Relaxed structures from a DFT study of O at the asymmetric 52.2° grain boundary (3 -4 0)/(2 -11 10) (Σ75) in CsCl-type NiAl

They can include metastable forms and reference structures, such as a clean host or a free molecule. Learned potentials proposed many of the starting structures, and made any amorphous part.

A form of the boundary (Al155Ni155O12), relaxed in r2SCAN:
322
Lattice="8.5913 0 0.0022 -2.8638 14.3188 0.004 1.9559 -3.1495 31.1497" pbc="T T T"
Al 0 0 0
Al 5.73 -0.001 0.002
Ni -1.429 12.306 0.185
Ni 1.43 12.308 0.172
Ni 4.304 12.312 0.21
Al -0.011 10.313 0.458
Al 2.869 10.31 0.461
Al 5.749 10.309 0.473
Ni -1.456 8.286 0.838
Ni 1.415 8.284 0.805
Ni 4.346 8.283 0.815
Al 2.853 6.299 1.145
Al -0.018 6.287 1.184
Al 5.754 6.285 1.152
Ni 1.406 4.305 1.475
Ni 4.338 4.311 1.515
Ni 7.117 4.282 1.584
Al 0.004 2.297 1.828
Al 2.861 2.304 1.831
Al 5.698 2.303 1.865
Ni 1.433 0.324 2.112
Ni 4.279 0.311 2.105
Ni 7.162 0.322 2.113
Al -0.013 12.623 2.197
Al 2.882 12.625 2.22
Al 5.726 12.621 2.226
Ni -1.432 10.576 2.442
Ni 1.443 10.614 2.406
Ni 4.309 10.575 2.454
Al 0.016 8.589 2.733
Al 2.857 8.595 2.713
Al 5.75 8.555 2.895
Ni 4.31 6.587 3.064
Ni 7.138 6.558 3.148
Ni 1.443 6.603 3.198
Al 2.851 4.602 3.379
Al 0.012 4.58 3.48
Al 5.695 4.69 3.715
Ni 7.145 2.589 3.852
Ni 1.441 2.661 3.913
Ni 4.238 2.686 3.994
Al 5.686 0.621 4.142
Al 2.862 0.648 4.174
Al 8.61 0.622 4.163
Ni -1.442 12.899 4.235
Ni 1.416 12.896 4.189
Ni 4.325 12.937 4.304
Al 0.021 10.895 4.372
Al 2.88 10.907 4.417
Al 5.728 10.889 4.419
Ni -1.216 8.921 4.724
Ni 1.451 8.853 4.661
Ni 4.136 8.905 4.681
Al 3.114 6.804 5.052
Al -0.14 6.866 5.058
Ni 5.718 6.883 5.262
Al -0.12 2.814 5.969
Al 5.681 2.813 6.009
Al 2.827 3.583 5.998
Ni 7.088 0.749 6.156
Al 0.015 13.092 6.205
Al 2.768 13.095 6.224
Ni 1.491 0.784 6.256
Ni 4.285 0.755 6.292
O 2.725 5.487 6.262
Ni -1.39 11.069 6.315
Ni 1.399 11.099 6.261
Al 5.753 9.061 6.391
Ni 4.346 11.246 6.409
Al 5.8 13.183 6.384
O 0.032 5.966 6.611
O 7.092 3.755 6.718
Al 2.994 9.148 6.804
Al 0.251 9.04 6.873
O 1.35 3.178 6.981
O 4.335 3.532 7.051
Al 6.903 5.542 7.05
O 1.72 7.904 7.219
Ni 4.442 5.568 7.433
Al 1.581 6.137 7.535
Ni 5.675 7.448 7.977
Ni -1.519 9.475 8.301
Ni 4.694 9.889 8.34
Ni 2.501 10.927 8.347
Al 0.048 11.32 8.329
Al 5.853 0.986 8.429
Ni 1.472 13.334 8.392
Al 1.927 -0.289 8.528
Ni 8.266 0.505 8.523
Ni 6.238 11.948 8.462
Al 4.007 12.703 8.493
Al 1.152 2.538 8.734
Ni 3.472 1.499 8.851
Ni 7.212 3.079 9.034
Al 4.672 3.69 8.951
Ni 2.379 4.717 9.428
Ni 6.213 5.558 9.417
Al -0.004 5.104 9.526
Al 3.924 6.561 9.537
Al -0.95 7.691 9.698
Ni 1.468 7.074 9.884
Al 2.929 9.147 9.93
Ni 5.345 8.476 10.119
Ni 0.522 9.71 10.085
Al 6.684 10.48 10.325
Ni 4.305 11.198 10.373
Al 1.904 11.817 10.4
Ni -0.46 12.472 10.422
Ni 6.239 -0.49 10.537
Al 5.775 13.19 10.499
Al 3.869 0.102 10.665
Ni 1.493 0.855 10.681
Ni 5.32 2.097 10.749
Al 7.707 1.48 10.759
Al 2.939 2.814 10.927
Ni 0.565 3.445 11.125
Al 6.718 4.093 11.243
Ni 4.33 4.808 11.311
Al 1.949 5.495 11.598
Ni -0.456 6.169 11.64
Al 5.767 6.773 11.688
Ni 3.38 7.52 11.767
Al 0.976 8.179 11.925
Ni 7.189 8.792 12.021
Al 4.785 9.536 12.15
Ni 2.403 10.185 12.169
Al 0.012 10.836 12.255
Ni 6.2 11.577 12.394
Al 3.818 12.225 12.46
Ni 1.423 12.862 12.534
Al 1.929 -0.775 12.592
Ni 8.139 -0.109 12.679
Al 5.758 0.545 12.739
Ni 3.375 1.208 12.826
Al 1.009 1.857 12.938
Ni 7.223 2.503 13.02
Al 4.833 3.171 13.103
Ni 2.474 3.823 13.262
Al 0.053 4.511 13.372
Ni 6.245 5.176 13.448
Al 3.86 5.866 13.577
Ni 1.471 6.559 13.726
Al 7.653 7.203 13.816
Ni 5.259 7.88 13.898
Al 2.877 8.561 13.992
Ni 0.472 9.228 14.079
Al 6.691 9.897 14.17
Ni 4.3 10.576 14.29
Al 1.917 11.229 14.35
Ni -0.468 11.901 14.429
Al 5.74 12.581 14.544
Ni 6.215 -1.083 14.623
Al 3.843 -0.418 14.689
Ni 1.456 0.244 14.798
Al 7.673 0.908 14.877
Ni 5.299 1.563 14.963
Al 2.917 2.232 15.061
Ni 0.537 2.894 15.158
Al 6.732 3.564 15.242
Ni 4.349 4.233 15.354
Al 1.95 4.918 15.471
Ni -0.45 5.59 15.575
Al 5.741 6.261 15.679
Ni 3.343 6.946 15.796
Al 0.959 7.615 15.908
Ni 7.155 8.286 15.992
Al 4.774 8.947 16.089
Ni 2.393 9.616 16.187
Al 0.018 10.272 16.273
Ni 6.235 10.936 16.352
Al 3.849 11.598 16.461
Ni 1.477 12.262 16.528
Al 1.952 -1.401 16.606
Ni 8.159 -0.722 16.722
Al 5.774 -0.049 16.8
Ni 3.391 0.603 16.86
Al 1.001 1.282 16.98
Ni 7.219 1.952 17.072
Al 4.814 2.619 17.159
Ni 2.432 3.3 17.252
Al 0.039 3.977 17.334
Ni 6.221 4.621 17.424
Al 3.832 5.314 17.573
Ni 1.446 6.004 17.702
Al 7.639 6.669 17.779
Ni 5.218 7.356 17.889
Al 2.858 8.009 18.047
Ni 0.469 8.677 18.13
Al 6.682 9.323 18.212
Ni 4.316 9.972 18.325
Al 1.934 10.635 18.411
Ni -0.447 11.288 18.472
Ni 6.269 -1.683 18.616
Al 5.763 11.955 18.558
Al 3.873 -1.045 18.691
Ni 1.492 -0.397 18.757
Al 7.679 0.343 18.895
Ni 5.289 0.994 18.981
Al 2.907 1.644 19.001
Ni 0.503 2.387 19.129
Al 6.715 3.001 19.226
Ni 4.311 3.66 19.383
Al 1.924 4.407 19.463
Ni 8.148 5.01 19.51
Al 5.743 5.685 19.553
Ni 3.361 6.372 19.839
Al 0.974 7.087 19.907
Ni 7.126 7.735 20.026
Al 4.752 8.365 20.223
Ni 2.372 9.083 20.401
Al -0.016 9.7 20.392
Ni 6.198 10.324 20.47
Al 3.822 11.078 20.485
Ni 1.452 11.669 20.613
Al 1.917 -2.01 20.651
Ni 8.152 -1.293 20.728
Al 5.787 -0.637 20.75
Ni 3.386 -0.018 20.777
Al 1.008 0.7 20.825
Ni 2.346 2.703 21.031
Ni 7.169 1.469 21.066
Al 4.762 2.033 21.22
Ni 6.223 4.106 21.266
Al 8.641 3.489 21.453
Al 3.767 4.618 21.614
Al 7.695 6.076 21.624
Ni 1.478 5.621 21.733
Ni 5.312 6.462 21.722
Ni 0.48 8.1 22.117
Al 3.019 7.489 22.199
Ni 4.219 9.681 22.299
Al 6.54 8.641 22.416
Ni -0.574 10.675 22.627
Al 5.765 11.469 22.622
Al 3.684 -1.524 22.658
Ni 1.454 -0.768 22.688
Al 1.838 10.194 22.722
Ni 6.219 -2.155 22.758
Al 7.644 -0.141 22.822
Ni 5.19 0.253 22.804
Ni 2.997 1.291 22.81
Ni 9.21 1.704 22.849
Ni 2.016 3.732 23.174
Al 6.11 5.042 23.616
Ni 3.249 5.612 23.717
O 5.971 3.275 23.931
Al 0.789 5.637 24.1
O 3.357 7.648 24.1
O 6.341 8.002 24.169
Al 4.698 2.032 24.346
Al 7.44 2.14 24.277
O 0.599 7.425 24.432
O 7.66 5.214 24.539
Ni 3.345 -0.066 24.741
Al 1.891 -2.004 24.766
Ni 9.081 0.11 24.835
Al 1.939 2.118 24.759
Al 4.923 -1.915 24.927
Al 7.677 -1.912 24.945
Ni 6.293 0.08 24.889
O 4.967 5.693 24.888
Ni 3.407 10.424 24.858
Ni 6.2 10.395 24.894
Ni 0.603 10.43 24.994
Al 2.01 8.367 25.142
Al 4.864 7.597 25.152
Al 7.812 8.365 25.181
Ni 1.974 4.297 25.888
Al 7.832 4.313 26.093
Al 4.577 4.375 26.099
Ni 8.907 2.259 26.426
Ni 3.556 2.275 26.469
Ni 6.241 2.327 26.489
Al 1.964 0.291 26.732
Al 4.811 0.273 26.733
Ni 3.366 -1.757 26.846
Al 7.67 0.285 26.778
Ni 9.134 -1.719 26.915
Ni 6.275 -1.717 26.962
Al 4.83 10.532 26.976
Al -0.919 10.558 26.987
Al 2.006 10.558 27.008
Ni 3.453 8.493 27.156
Ni 6.25 8.519 27.238
Ni 0.546 8.591 27.298
Al 1.996 6.489 27.436
Al 7.679 6.6 27.67
Al 4.841 6.578 27.771
Ni 0.553 4.622 28.003
Ni 6.248 4.576 27.953
Ni 3.382 4.592 28.087
Al 1.941 2.625 28.256
Al 4.834 2.585 28.437
Al 7.675 2.59 28.418
Ni 3.383 0.605 28.696
Ni 6.248 0.566 28.745
Ni 9.124 0.604 28.708
Al 1.965 -1.441 28.924
Al 4.809 -1.445 28.93
Al 7.705 -1.443 28.954
Ni 0.529 10.858 29.037
Ni 3.412 10.869 29.045
Ni 6.259 10.856 29.039
Al 1.994 8.877 29.285
Al 4.83 8.876 29.319
Al 7.688 8.883 29.323
Ni 0.575 6.898 29.567
Ni 3.354 6.869 29.636
Ni 6.285 6.874 29.675
Al 1.937 4.894 29.999
Al 4.839 4.88 30.006
Al 7.709 4.892 29.966
Ni 3.346 2.896 30.335
Ni 6.276 2.896 30.346
Ni 9.148 2.894 30.313
Al 1.943 0.87 30.677
Al 4.822 0.87 30.689
Al 7.703 0.866 30.692
Ni 3.388 -1.132 30.941
Ni 6.261 -1.128 30.978
Ni 9.12 -1.126 30.965
Al 4.825 -3.138 31.144

A form of the boundary (Al157Ni157O12), relaxed in r2SCAN:
326
Lattice="8.5913 0 0.0051 -2.8638 14.3188 -0.0114 1.334 -5.1286 31.4168" pbc="T T T"
Al 0 0 0
Al 5.717 0.006 0.013
Ni 1.418 12.351 0.343
Ni 4.282 12.35 0.326
Ni -1.413 12.351 0.362
Al 0.007 10.342 0.511
Al 2.843 10.341 0.514
Al 5.731 10.347 0.539
Ni -1.43 8.312 0.793
Ni 1.415 8.308 0.804
Ni 4.305 8.318 0.803
Al -0.012 6.301 1.148
Al 2.864 6.308 1.143
Al 5.747 6.29 1.164
Ni 1.464 4.328 1.451
Ni 4.282 4.335 1.55
Ni 7.158 4.299 1.458
Al -0.004 2.263 1.63
Al 2.887 2.267 1.696
Al 5.722 2.281 1.753
Ni 1.42 0.287 2.09
Ni 4.317 0.297 2.178
Ni 7.132 0.309 2.184
Al 2.853 12.649 2.321
Al 0.001 12.649 2.362
Al 5.719 12.652 2.352
Ni -1.424 10.638 2.549
Ni 1.419 10.634 2.518
Ni 4.294 10.641 2.521
Al -0.016 8.628 2.74
Al 2.886 8.634 2.724
Al 5.718 8.631 2.729
Ni 4.29 6.645 3.059
Ni 1.426 6.658 3.081
Ni 7.189 6.551 3.17
Al 0.05 4.578 3.407
Al 5.756 4.504 3.52
Ni 1.373 2.515 3.569
Ni 7.334 2.535 3.627
Al 2.82 4.519 3.608
Ni 4.222 2.518 3.694
Al 2.796 0.646 4.219
Al -0.023 0.517 4.26
Ni 4.218 12.872 4.346
Ni -1.398 12.932 4.382
Ni 1.432 12.917 4.366
Al 2.836 10.915 4.498
Al 5.743 10.959 4.529
Al 5.706 0.638 4.571
Ni -1.519 8.885 4.616
Ni 1.499 8.919 4.58
Al 0.006 10.862 4.574
Ni 4.292 8.892 4.708
Al 2.865 6.85 5.033
Al 5.714 6.954 4.981
Al -0.007 7.117 5.116
Ni 5.889 2.932 5.444
Ni 7.353 4.8 5.404
O 2.895 5.028 5.422
Al 0.081 2.7 5.753
O 0.222 5.732 6.244
Al 4.375 4.436 6.395
O 5.031 6.135 6.41
Ni 4.161 10.845 6.445
Ni 1.267 0.265 6.456
Ni 0.006 9.25 6.528
Ni 1.51 11.211 6.472
Ni -1.139 11.711 6.534
Al 5.342 12.925 6.546
Ni 5.801 -1.063 6.583
Al 3.444 -0.716 6.583
Al 2.782 8.852 6.643
Al 6.074 9.434 6.659
Ni 7.324 1.011 6.833
Al 2.629 2.093 6.844
O 1.398 3.391 6.798
O 2.286 7.019 6.865
Al 1.781 5.15 7.023
Ni 4.855 1.651 7.083
Al 6.708 3.479 7.53
O 3.327 4.735 7.909
Ni -0.741 5.692 7.982
Al 5.578 6.672 7.993
Al 0.85 7.641 8.067
Ni -1.493 8.342 8.401
Ni 4.468 9.079 8.381
Ni 1.944 9.853 8.5
Al -0.342 10.489 8.459
Ni 5.849 11.145 8.491
Al 3.464 11.713 8.522
Al 1.568 -1.252 8.611
Ni 1.137 12.423 8.67
Ni 7.75 -0.608 8.846
Al 5.463 0.089 8.774
Ni 3.022 0.689 8.781
Al 0.595 1.326 8.765
Al 4.531 2.694 9.222
Ni 6.953 2.02 9.323
Al -0.162 4.07 9.58
Ni 6.015 4.725 9.616
Al 3.526 5.391 9.589
Ni 1.143 6.12 9.915
Al 2.678 8.12 10.028
Al -1.191 6.717 10.068
Ni 5.009 7.38 10.111
Ni 0.228 8.773 10.264
Al 6.312 9.496 10.305
Ni 3.936 10.218 10.455
Al 1.562 10.856 10.578
Ni -0.825 11.513 10.579
Ni 5.878 -1.488 10.74
Al 5.409 12.173 10.664
Al 3.507 -0.811 10.776
Ni 1.163 -0.111 10.775
Al 2.601 1.845 11.031
Al 7.364 0.431 11.059
Ni 5 1.123 11.087
Ni 0.237 2.408 11.262
Al 6.448 3.108 11.43
Ni 4.09 3.791 11.383
Al 1.696 4.428 11.557
Ni -0.697 5.086 11.769
Al 5.478 5.785 11.832
Ni 3.073 6.458 11.821
Al 0.689 7.154 12.045
Ni 6.85 7.873 12.117
Al 4.463 8.509 12.209
Ni 2.079 9.158 12.266
Al -0.316 9.868 12.388
Ni 5.881 10.542 12.484
Al 3.491 11.196 12.596
Al 1.594 -1.758 12.724
Ni 1.097 11.908 12.681
Ni 7.796 -1.155 12.898
Al 5.431 -0.462 12.948
Ni 3.065 0.233 12.971
Al 0.685 0.838 13.092
Ni 6.901 1.503 13.254
Al 4.509 2.198 13.292
Ni 2.126 2.821 13.34
Al -0.25 3.482 13.52
Ni 5.949 4.186 13.603
Al 3.552 4.849 13.673
Ni 1.158 5.49 13.782
Al 7.359 6.207 13.912
Ni 4.967 6.87 14.005
Al 2.58 7.516 14.072
Ni 0.177 8.223 14.178
Al 6.385 8.898 14.291
Ni 3.995 9.534 14.386
Al 1.615 10.217 14.453
Ni -0.761 10.92 14.555
Al 5.433 11.544 14.675
Ni 5.896 -2.103 14.781
Al 3.526 -1.393 14.844
Ni 1.134 -0.761 14.926
Al 7.349 -0.107 15.061
Ni 4.972 0.59 15.149
Al 2.59 1.25 15.204
Ni 0.194 1.885 15.316
Al 6.404 2.584 15.436
Ni 4.024 3.257 15.514
Al 1.638 3.901 15.593
Ni -0.756 4.584 15.706
Al 5.442 5.268 15.819
Ni 3.056 5.912 15.898
Al 0.676 6.585 15.977
Ni 6.886 7.284 16.096
Al 4.49 7.919 16.209
Ni 2.108 8.579 16.263
Al -0.269 9.275 16.352
Ni 5.947 9.93 16.486
Al 3.554 10.562 16.569
Ni 1.184 11.272 16.632
Al 1.647 -2.375 16.737
Ni 7.841 -1.751 16.858
Al 5.465 -1.048 16.959
Ni 3.085 -0.365 17.027
Al 0.695 0.271 17.122
Ni 6.903 0.946 17.234
Al 4.5 1.653 17.341
Ni 2.113 2.298 17.407
Al -0.279 2.962 17.5
Ni 5.922 3.679 17.63
Al 3.528 4.32 17.74
Ni 1.131 4.983 17.81
Al 7.33 5.687 17.893
Ni 4.954 6.348 18.072
Al 2.571 6.971 18.12
Ni 0.179 7.665 18.158
Al 6.395 8.331 18.32
Ni 4.016 8.936 18.442
Al 1.65 9.631 18.464
Ni -0.716 10.324 18.514
Ni 5.984 -2.739 18.732
Al 5.487 10.927 18.689
Al 3.589 -2.027 18.817
Ni 1.199 -1.373 18.929
Al 7.396 -0.699 19.025
Ni 5.001 0.011 19.146
Al 2.618 0.659 19.203
Ni 0.23 1.296 19.296
Al 6.391 2.014 19.368
Ni 4.008 2.711 19.592
Al 1.602 3.384 19.581
Ni 7.777 4.083 19.643
Al 5.384 4.741 19.856
Ni 2.99 5.378 20.03
Al 0.632 6.061 19.982
Ni 6.843 6.761 20.151
Ni 2.08 8.046 20.325
Al 4.48 7.324 20.381
Al -0.284 8.738 20.353
Ni 5.917 9.28 20.638
Al 3.573 9.98 20.637
Al 1.671 -3.004 20.748
Ni 1.202 10.657 20.672
Ni 7.905 -2.344 20.834
Al 5.519 -1.687 20.835
Ni 3.145 -1.049 20.958
Al 0.768 -0.327 21.107
Ni 6.852 0.395 21.149
Ni 2.071 1.789 21.301
Al 8.271 2.452 21.344
Al 4.402 1.049 21.384
Ni 5.937 3.048 21.497
Al 3.554 3.778 21.823
Ni 1.065 4.444 21.796
Al 7.242 5.099 21.833
Ni 0.127 7.149 22.09
Al 2.55 6.475 22.19
Al 6.485 7.842 22.647
Ni 4.058 8.48 22.632
Al 1.617 9.08 22.639
Ni -0.67 9.777 22.567
Ni 5.944 -3.254 22.743
Al 5.512 10.421 22.801
Al 3.616 -2.544 22.89
Ni 1.232 -1.976 22.921
Ni 5.136 -0.684 22.912
Al 7.423 -1.32 22.954
Ni 2.612 0.09 23.031
Ni 8.573 0.827 23.012
Al 6.231 1.528 23.345
Al 1.502 2.497 23.42
Ni 7.822 3.477 23.431
O 3.754 4.434 23.504
Al 0.373 5.69 23.882
Ni 2.226 7.518 24.329
Al 5.299 4.019 24.39
O 4.794 2.15 24.547
O 5.682 5.777 24.614
Al 4.451 7.076 24.568
Ni -0.244 8.158 24.58
Al 1.006 -0.265 24.753
Al 4.298 0.317 24.769
Al 3.636 9.885 24.829
Ni 1.279 10.232 24.829
Al 1.738 -3.756 24.867
Ni 8.219 -2.542 24.879
Ni 5.57 -2.042 24.941
Ni 7.074 -0.081 24.885
Ni 2.919 -1.676 24.968
O 2.049 3.034 25.002
Al 2.706 4.733 25.017
Ni 5.813 8.904 24.956
O 6.858 3.436 25.169
Al 6.999 6.469 25.66
O 4.185 4.14 25.991
Ni -0.273 4.369 26.008
Ni 1.191 6.237 25.969
Al 7.087 2.052 26.297
Al 1.366 2.215 26.431
Al 4.215 2.319 26.379
Ni 2.788 0.277 26.704
Al 7.074 -1.693 26.839
Ni 5.581 0.249 26.833
Ni 8.599 0.284 26.796
Al 1.374 8.531 26.842
Al 1.338 -1.79 26.883
Al 4.244 -1.746 26.915
Ni 8.478 -3.763 27.031
Ni 5.648 -3.748 27.046
Ni 2.862 -3.704 27.067
Al 4.284 8.523 27.193
Al 7.103 8.652 27.153
Ni 2.858 6.651 27.718
Al 4.26 4.65 27.805
Ni -0.254 6.633 27.786
Ni 5.707 6.654 27.844
Al 1.325 4.665 27.893
Al 7.03 4.591 28.005
Ni -0.109 2.618 28.243
Ni 5.654 2.511 28.332
Ni 2.79 2.524 28.353
Al 1.362 0.538 28.683
Al 4.194 0.535 28.689
Al 7.096 0.541 28.673
Ni 2.786 -1.472 28.892
Ni 5.661 -1.465 28.895
Ni 8.504 -1.469 28.864
Al 1.361 -3.483 29.061
Al 4.227 -3.48 29.092
Al 7.079 -3.48 29.051
Ni -0.052 8.86 29.228
Ni 2.764 8.872 29.235
Ni 5.66 8.881 29.322
Al 1.359 6.888 29.66
Al 4.194 6.902 29.716
Al 7.084 6.906 29.782
Ni 2.798 4.833 29.863
Ni 5.617 4.841 29.961
Ni -0.078 4.87 29.955
Al 1.334 2.879 30.249
Al 4.216 2.861 30.27
Al 7.092 2.868 30.265
Ni 2.775 0.851 30.609
Ni 5.665 0.86 30.608
Ni 8.51 0.857 30.62
Al 1.349 -1.178 30.874
Al 4.237 -1.172 30.898
Al 7.073 -1.173 30.901
Ni 2.799 -3.181 31.087
Ni 5.662 -3.182 31.07
Ni 8.494 -3.182 31.051
Al 1.363 9.163 31.399
